Relaxed structures: P2/c ZnWO4(111) on I4/mmm CaO2(001)

1 cell of ZnWO4(111) on 4 of CaO2(001), with [10-1] along [100]; the film is strained by −0.5% and −4.2% in the plane and +2.5% along its normal. The learned potential PET-MAD placed the film on the substrate, for up to three pairs of terminations. DFT then relaxed up to 6 Å on each side of the interface, with the rest of the substrate held and the rest of the film rigid, and the same atoms of each slab alone.

The interface (24 Ca, 104 O, 14 W and 14 Zn atoms), relaxed in r2SCAN+rVV10:
156
Lattice="-6.5462 0 0 -3.2731 -6.5462 0 0 0 56" pbc="T T F"
O -6.549 -3.282 7.568
O -3.276 -3.282 7.568
O -6.549 -0.009 7.568
O -3.276 -0.009 7.568
Ca -8.185 -4.917 8.39
Ca -4.912 -4.917 8.39
Ca -4.912 -1.644 8.39
Ca -1.639 -1.644 8.39
O -6.546 -3.279 9.077
O -3.273 -3.279 9.077
O -6.547 -0.006 9.077
O -3.273 -0.006 9.077
O -8.197 -4.905 10.93
O -4.924 -4.905 10.93
O -4.924 -1.632 10.93
O -1.651 -1.632 10.93
Ca -6.556 -6.545 11.692
Ca -3.283 -6.545 11.692
Ca -6.556 -3.272 11.692
Ca -3.283 -3.272 11.692
O -8.183 -4.91 12.427
O -4.91 -4.91 12.427
O -4.91 -1.637 12.427
O -1.637 -1.637 12.427
O -6.546 -3.273 14.241
O -3.273 -3.273 14.241
O -3.273 0 14.241
O 0 0 14.241
Ca -8.183 -4.91 14.992
Ca -4.91 -4.91 14.992
Ca -4.91 -1.637 14.992
Ca -1.637 -1.637 14.992
O -6.546 -3.273 15.744
O -3.273 -3.273 15.744
O -3.273 0 15.744
O 0 0 15.744
O -8.183 -4.91 17.558
O -4.91 -4.91 17.558
O -4.91 -1.637 17.558
O -1.637 -1.637 17.558
Ca -6.546 -3.273 18.309
Ca -3.273 -3.273 18.309
Ca -3.273 0 18.309
Ca 0 0 18.309
O -8.183 -4.91 19.061
O -4.91 -4.91 19.061
O -4.91 -1.637 19.061
O -1.637 -1.637 19.061
O -6.546 -3.273 20.875
O -3.273 -3.273 20.875
O -3.273 0 20.875
O 0 0 20.875
Ca -4.899 -1.619 21.549
Ca -8.21 -4.878 21.608
Ca -4.899 -4.881 21.686
Ca -1.638 -1.611 21.668
O -9.81 -6.534 22.37
O -6.594 -6.478 22.361
O -6.52 -3.217 22.361
O -3.273 -3.214 22.366
O -1.813 -1.783 24.148
O -4.805 -4.943 24.166
O -8.142 -4.976 24.255
O -4.972 -1.685 24.365
Ca -6.612 -3.293 24.754
Ca -3.247 -0.032 24.782
Ca -9.79 -6.53 24.992
Ca -3.305 -3.281 25.186
O -5.077 -4.84 25.636
O -1.562 -1.604 25.615
O -8.203 -4.877 25.757
O -4.8 -1.57 25.859
O -3.568 -6.528 27.317
O -3.308 -3.205 27.916
O -5.585 -4.838 28.177
O -6.735 -2.536 28.536
W -4.946 -3.263 28.683
Zn -6.591 -6.399 28.836
O -4.768 -1.123 28.793
W -6.588 -0.467 28.923
Zn -8.318 -3.596 29.09
O -1.8 -0.779 29.562
O -2.923 -5.404 29.674
O -7.043 -5.053 30.294
O -4.679 -3.422 30.43
O -2.099 -3.057 30.995
O -6.477 -1.261 31.093
Zn -3.381 -4.701 31.552
W -1.679 -1.438 31.667
O -3.521 -0.869 31.663
O -4.903 -5.934 31.933
W -6.728 -5.355 32.02
Zn -5.005 -2.122 32.084
O -8.497 -5.587 32.591
O -6.371 -3.73 32.674
O -3.797 -3.412 33.213
O -1.488 -1.723 33.419
O -5.47 -1.399 33.975
O -6.625 -6.088 34.056
W -8.393 -6.313 34.632
Zn -6.796 -2.995 34.558
O -3.655 -5.734 34.659
O -8.306 -4.244 34.938
W -3.567 -3.665 34.967
Zn -1.888 -0.438 35.041
O -5.334 -3.891 35.543
O -3.221 -2.031 35.623
O -7.201 -1.711 36.181
O -4.885 -0.026 36.388
O -5.594 -6.248 36.944
O -3.476 -4.391 37.025
Zn -3.647 -1.298 37.527
W -5.244 -4.616 37.601
O -7.052 -4.037 37.628
O -5.158 -2.546 37.907
W -6.964 -1.968 37.936
Zn -8.558 -5.287 38.01
O -2.186 -2.194 38.512
O -6.618 -0.334 38.592
O -4.052 -0.014 39.15
O -5.01 -4.875 39.357
O -2.445 -4.551 39.913
O -6.874 -2.694 39.994
Zn -3.771 -6.147 40.496
W -2.095 -2.918 40.57
O -3.903 -2.34 40.597
O -2.009 -0.849 40.876
W -3.815 -0.27 40.905
Zn -5.409 -3.59 40.979
O -5.583 -0.497 41.481
O -6.742 -5.183 41.56
O -4.177 -4.863 42.119
O -1.861 -3.178 42.326
O -5.844 -2.837 42.852
O -3.71 -0.998 42.954
Zn -7.218 -4.463 43.436
W -5.479 -1.222 43.519
O -0.766 -0.652 43.615
O -8.694 -5.725 43.884
W -4.006 -5.152 43.871
Zn -2.292 -1.871 44.01
O -5.741 -5.308 44.429
O -3.553 -3.529 44.527
O -7.525 -3.136 45.063
O -5.162 -1.544 45.252
O -2.747 -1.159 45.94
O -3.88 -5.811 45.991
Zn -3.916 -2.969 46.4
W -5.599 -6.113 46.729
Zn -5.619 -0.181 46.652
O -7.438 -5.462 46.825
W -7.28 -3.306 46.808
O -5.491 -4.045 46.992
O -6.631 -1.76 47.4
O -2.366 -3.398 47.534
O -2.037 -0.005 48.337

The strained slab of P2/c ZnWO4(111) alone (56 O, 14 W and 14 Zn atoms), relaxed in r2SCAN+rVV10:
84
Lattice="-6.5462 0 0 -3.2731 -6.5462 0 0 0 34.56" pbc="T T F"
O -0.374 -0.042 6.717
O -3.34 -3.167 7.506
O -5.601 -4.836 7.657
O -6.757 -2.546 8.051
W -4.968 -3.278 8.24
O -4.811 -1.124 8.242
W -6.642 -0.472 8.331
Zn -6.625 -6.403 8.384
Zn -8.336 -3.603 8.634
O -2.958 -5.42 9.112
O -1.821 -0.786 9.054
O -7.074 -5.046 9.803
O -4.717 -3.45 9.988
O -2.131 -3.063 10.521
O -6.5 -1.272 10.608
Zn -3.399 -4.724 11.037
W -1.689 -1.439 11.175
O -3.544 -0.866 11.16
O -4.928 -5.939 11.438
W -6.755 -5.362 11.532
Zn -5.02 -2.116 11.605
O -8.528 -5.594 12.095
O -6.402 -3.742 12.195
O -3.827 -3.414 12.727
O -1.518 -1.724 12.929
O -5.5 -1.4 13.485
O -6.655 -6.089 13.567
W -8.423 -6.314 14.143
Zn -6.826 -2.996 14.069
O -3.685 -5.735 14.17
O -8.336 -4.244 14.449
W -3.597 -3.666 14.478
Zn -1.918 -0.439 14.552
O -5.364 -3.892 15.054
O -3.251 -2.031 15.133
O -7.231 -1.712 15.692
O -4.915 -0.027 15.898
O -5.624 -6.249 16.454
O -3.506 -4.392 16.536
Zn -3.677 -1.298 17.038
W -5.274 -4.616 17.112
O -7.082 -4.038 17.139
O -5.188 -2.547 17.418
W -6.994 -1.968 17.447
Zn -8.588 -5.288 17.521
O -2.216 -2.195 18.023
O -6.648 -0.334 18.102
O -4.082 -0.015 18.661
O -5.04 -4.876 18.867
O -2.475 -4.551 19.424
O -6.904 -2.695 19.505
Zn -3.801 -6.147 20.007
W -2.125 -2.919 20.081
O -3.933 -2.34 20.108
O -2.039 -0.85 20.387
W -3.845 -0.271 20.416
Zn -5.439 -3.591 20.49
O -5.613 -0.498 20.992
O -6.772 -5.183 21.071
O -4.207 -4.864 21.63
O -1.891 -3.179 21.836
O -5.873 -2.838 22.363
O -3.74 -0.999 22.465
Zn -7.248 -4.464 22.946
W -5.509 -1.223 23.03
O -0.795 -0.652 23.126
O -8.724 -5.726 23.395
W -4.036 -5.152 23.382
Zn -2.322 -1.872 23.521
O -5.771 -5.309 23.94
O -3.583 -3.53 24.038
O -7.555 -3.137 24.574
O -5.193 -1.545 24.763
O -3.91 -5.812 25.502
O -2.777 -1.16 25.451
Zn -3.946 -2.97 25.911
W -5.629 -6.114 26.239
Zn -5.649 -0.182 26.163
O -7.468 -5.462 26.335
W -7.31 -3.307 26.319
O -5.521 -4.046 26.503
O -6.661 -1.76 26.911
O -2.396 -3.399 27.045
O -2.067 -0.005 27.847
